Relaxed surfaces of PdSi (Pnma)

Miller indices refer to the conventional cell with roughly a = 5.6 Å, b = 3.4 Å, c = 6.2 Å. A slab's termination, or an adsorbate's site, needn't be the most stable one. Unless it was free, the lattice is the bulk crystal's, which may come from another functional.

A (011) slab with N added as an adsorbate (1 N, 12 Pd and 12 Si atoms), relaxed in RPBE with the first 14 atoms held:
25
Lattice="5.6635 0 0 0 7.1326 0 0 0 22.3044" pbc="T T F"
Si 3.792 0.659 6.084
Si 4.704 4.226 6.084
Pd 5.658 2.073 6.863
Pd 2.837 5.639 6.863
Pd 2.896 2.787 7.095
Pd 5.599 6.354 7.095
Si 1.817 0.654 7.758
Si 1.015 4.221 7.758
Si 4.638 2.748 8.971
Si 3.857 6.314 8.971
Pd 0.022 0.624 9.778
Pd 2.81 4.19 9.778
Pd 2.853 1.248 10.027
Pd 5.642 4.814 10.027
Si 0.978 2.683 10.76
Si 1.824 6.302 10.963
Si 4.659 1.126 12.107
Si 3.778 4.946 12.171
Pd 2.833 2.744 12.389
Pd 0.054 6.166 12.736
Pd 5.617 3.268 12.817
Pd 2.712 7 13.247
Si 1.723 4.633 13.865
Si 1.687 1.988 14.31
N 1.531 3.462 15.156

A (011) slab with N added as an adsorbate (1 N, 12 Pd and 12 Si atoms), relaxed in RPBE with the first 14 atoms held:
25
Lattice="5.6635 0 0 0 7.1326 0 0 0 22.3044" pbc="T T F"
Si 3.792 0.659 6.084
Si 4.704 4.226 6.084
Pd 5.658 2.073 6.863
Pd 2.837 5.639 6.863
Pd 2.896 2.787 7.095
Pd 5.599 6.354 7.095
Si 1.817 0.654 7.758
Si 1.015 4.221 7.758
Si 4.638 2.748 8.971
Si 3.857 6.314 8.971
Pd 0.022 0.624 9.778
Pd 2.81 4.19 9.778
Pd 2.853 1.248 10.027
Pd 5.642 4.814 10.027
Si 0.998 2.658 10.774
Si 1.806 6.286 10.806
Si 3.852 4.818 12.014
Pd 0.047 6.342 12.598
Pd 5.638 3.315 12.83
Pd 2.784 2.705 12.891
Pd 2.832 6.933 13.017
Si 1.765 4.832 13.603
Si 1.143 1.237 13.843
Si 4.43 1.275 13.901
N 5.651 1.283 15.097

A (011) slab (12 Pd and 12 Si atoms), relaxed in RPBE with the first 14 atoms held:
24
Lattice="5.6635 0 0 0 7.1326 0 0 0 22.3044" pbc="T T F"
Si 3.792 0.659 6.084
Si 4.704 4.226 6.084
Pd 5.658 2.073 6.863
Pd 2.837 5.639 6.863
Pd 2.896 2.787 7.095
Pd 5.599 6.354 7.095
Si 1.817 0.654 7.758
Si 1.015 4.221 7.758
Si 4.638 2.748 8.971
Si 3.857 6.314 8.971
Pd 0.022 0.624 9.778
Pd 2.81 4.19 9.778
Pd 2.853 1.248 10.027
Pd 5.642 4.814 10.027
Si 1.026 2.689 10.839
Si 1.806 6.256 10.841
Si 4.645 1.208 12.057
Si 3.842 4.774 12.056
Pd 2.765 2.639 12.712
Pd 0.059 6.206 12.707
Pd 0.004 3.357 12.939
Pd 2.822 6.924 12.949
Si 0.956 1.204 13.732
Si 1.865 4.772 13.728

A (011) slab with O added as an adsorbate (1 O, 24 Pd and 24 Si atoms), relaxed in RPBE with the first 24 atoms held:
49
Lattice="5.6635 7.1326 0 -5.6635 7.1326 0 0 0 22.3044" pbc="T T F"
Si -0.96 4.226 6.084
Si -1.872 7.792 6.084
Si 3.792 7.792 6.084
Si -0.96 11.358 6.084
Pd -0.005 2.073 6.863
Pd -2.826 5.639 6.863
Pd 2.837 5.639 6.863
Pd -0.005 9.205 6.863
Pd -0.064 6.354 7.094
Pd -2.768 9.92 7.094
Pd 2.896 9.92 7.094
Pd -0.064 13.486 7.094
Si 1.015 4.221 7.758
Si -3.847 7.787 7.758
Si 1.817 7.787 7.758
Si 1.015 11.353 7.758
Si -1.025 2.748 8.971
Si -1.807 6.314 8.971
Si 3.857 6.314 8.971
Si -1.025 9.88 8.971
Pd 0.022 0.624 9.777
Pd -2.853 4.19 9.777
Pd 2.81 4.19 9.777
Pd 0.022 7.756 9.777
Pd -0.025 4.809 10.023
Pd -2.818 8.383 10.001
Pd 2.853 8.381 10.01
Pd -0.015 11.955 9.992
Si 1.025 2.684 10.831
Si -3.852 6.262 10.82
Si 1.798 6.258 10.835
Si 1.022 9.831 10.815
Si -1.002 8.335 12.044
Si 4.634 8.352 12.043
Si -1.81 11.904 12.042
Si -1.796 4.785 12.05
Pd 0.072 6.227 12.727
Pd -2.895 9.77 12.685
Pd 2.75 9.789 12.699
Pd 0.063 13.346 12.678
Pd 0.004 3.357 12.935
Pd -2.838 6.93 12.928
Pd 2.831 6.919 12.939
Pd 0.005 10.464 12.902
Si 1.864 11.9 13.637
Si 1.872 4.775 13.663
Si -4.703 8.34 13.687
Si 1.03 8.323 13.893
O 0.645 8.477 15.397

A (011) slab with O added as an adsorbate (1 O, 24 Pd and 24 Si atoms), relaxed in RPBE with the first 24 atoms held:
49
Lattice="5.6635 7.1326 0 -5.6635 7.1326 0 0 0 22.3044" pbc="T T F"
Si -0.96 4.226 6.084
Si -1.872 7.792 6.084
Si 3.792 7.792 6.084
Si -0.96 11.358 6.084
Pd -0.005 2.073 6.863
Pd -2.826 5.639 6.863
Pd 2.837 5.639 6.863
Pd -0.005 9.205 6.863
Pd -0.064 6.354 7.094
Pd -2.768 9.92 7.094
Pd 2.896 9.92 7.094
Pd -0.064 13.486 7.094
Si 1.015 4.221 7.758
Si -3.847 7.787 7.758
Si 1.817 7.787 7.758
Si 1.015 11.353 7.758
Si -1.025 2.748 8.971
Si -1.807 6.314 8.971
Si 3.857 6.314 8.971
Si -1.025 9.88 8.971
Pd 0.022 0.624 9.777
Pd -2.853 4.19 9.777
Pd 2.81 4.19 9.777
Pd 0.022 7.756 9.777
Pd 2.826 8.394 9.932
Pd -0.006 4.832 9.987
Pd -2.826 8.394 10.02
Pd -0.026 11.94 10.017
Si 0.967 2.668 10.788
Si -3.889 6.279 10.824
Si 1.833 6.296 10.818
Si 1.062 9.816 10.845
Si -1.862 4.768 12.038
Si 3.829 4.852 12.029
Si -1.061 8.383 11.963
Pd 0.038 6.252 12.63
Pd 0.017 13.439 12.634
Pd -2.907 9.837 12.725
Pd -0.026 3.374 12.841
Pd -2.822 6.934 12.95
Pd 2.741 9.823 12.929
Pd -0.03 10.532 12.884
Pd 2.766 6.949 13.029
Si 4.529 8.382 13.649
Si 1.811 4.797 13.653
Si 0.807 8.361 13.714
Si 1.765 11.984 13.677
Si -4.47 8.376 13.845
O -0.057 1.305 15.022

A (011) slab with S added as an adsorbate (24 Pd, 1 S and 24 Si atoms), relaxed in RPBE with the first 24 atoms held:
49
Lattice="5.6635 7.1326 0 -5.6635 7.1326 0 0 0 22.3044" pbc="T T F"
Si -0.96 4.226 6.084
Si -1.872 7.792 6.084
Si 3.792 7.792 6.084
Si -0.96 11.358 6.084
Pd -0.005 2.073 6.863
Pd -2.826 5.639 6.863
Pd 2.837 5.639 6.863
Pd -0.005 9.205 6.863
Pd -0.064 6.354 7.094
Pd -2.768 9.92 7.094
Pd 2.896 9.92 7.094
Pd -0.064 13.486 7.094
Si 1.015 4.221 7.758
Si -3.847 7.787 7.758
Si 1.817 7.787 7.758
Si 1.015 11.353 7.758
Si -1.025 2.748 8.971
Si -1.807 6.314 8.971
Si 3.857 6.314 8.971
Si -1.025 9.88 8.971
Pd 0.022 0.624 9.777
Pd -2.853 4.19 9.777
Pd 2.81 4.19 9.777
Pd 0.022 7.756 9.777
Pd -0.018 4.825 9.991
Pd -2.813 8.378 10.007
Pd 2.845 8.38 9.995
Pd -0.023 11.946 10.025
Si 1.012 2.705 10.837
Si -3.859 6.257 10.841
Si 1.809 6.26 10.819
Si 1.024 9.818 10.826
Si -1.031 8.337 12.038
Si 4.659 8.33 12.031
Si -1.793 11.916 12.042
Si -1.808 4.765 12.054
Pd 0.064 6.2 12.691
Pd -2.9 9.785 12.675
Pd 2.763 9.762 12.671
Pd 0.072 13.359 12.746
Pd 2.825 6.921 12.925
Pd 0.005 10.487 12.932
Pd -0.001 3.319 12.957
Pd -2.835 6.914 12.963
Si 1.872 4.757 13.65
Si 0.957 8.336 13.685
Si 1.877 11.892 13.677
Si -4.642 8.325 13.842
S 0.315 1.811 15.635

A (011) slab with S added as an adsorbate (24 Pd, 1 S and 24 Si atoms), relaxed in RPBE with the first 24 atoms held:
49
Lattice="5.6635 7.1326 0 -5.6635 7.1326 0 0 0 22.3044" pbc="T T F"
Si -0.96 4.226 6.084
Si -1.872 7.792 6.084
Si 3.792 7.792 6.084
Si -0.96 11.358 6.084
Pd -0.005 2.073 6.863
Pd -2.826 5.639 6.863
Pd 2.837 5.639 6.863
Pd -0.005 9.205 6.863
Pd -0.064 6.354 7.094
Pd -2.768 9.92 7.094
Pd 2.896 9.92 7.094
Pd -0.064 13.486 7.094
Si 1.015 4.221 7.758
Si -3.847 7.787 7.758
Si 1.817 7.787 7.758
Si 1.015 11.353 7.758
Si -1.025 2.748 8.971
Si -1.807 6.314 8.971
Si 3.857 6.314 8.971
Si -1.025 9.88 8.971
Pd 0.022 0.624 9.777
Pd -2.853 4.19 9.777
Pd 2.81 4.19 9.777
Pd 0.022 7.756 9.777
Pd -0.029 4.781 9.98
Pd -2.807 8.397 10.035
Pd 2.839 8.414 9.996
Pd -0.013 11.955 9.989
Si 1.814 6.264 10.725
Si -3.844 6.263 10.817
Si 1.05 2.688 10.885
Si 0.993 9.843 10.883
Si -0.958 1.269 12.03
Si -1.838 4.752 12.034
Si -1.028 8.43 12.103
Si -1.75 11.858 12.071
Pd 0.024 6.258 12.481
Pd 2.752 9.759 12.738
Pd 0.099 13.341 12.676
Pd 2.918 6.914 12.763
Pd -2.835 6.964 12.923
Pd -2.883 9.862 12.906
Pd 0.015 3.399 12.998
Pd 0.032 10.446 13.089
Si 0.958 1.22 13.723
Si -3.772 4.787 13.692
Si 1.726 4.987 13.734
Si 1.048 8.098 13.811
S 1.922 6.522 15.335
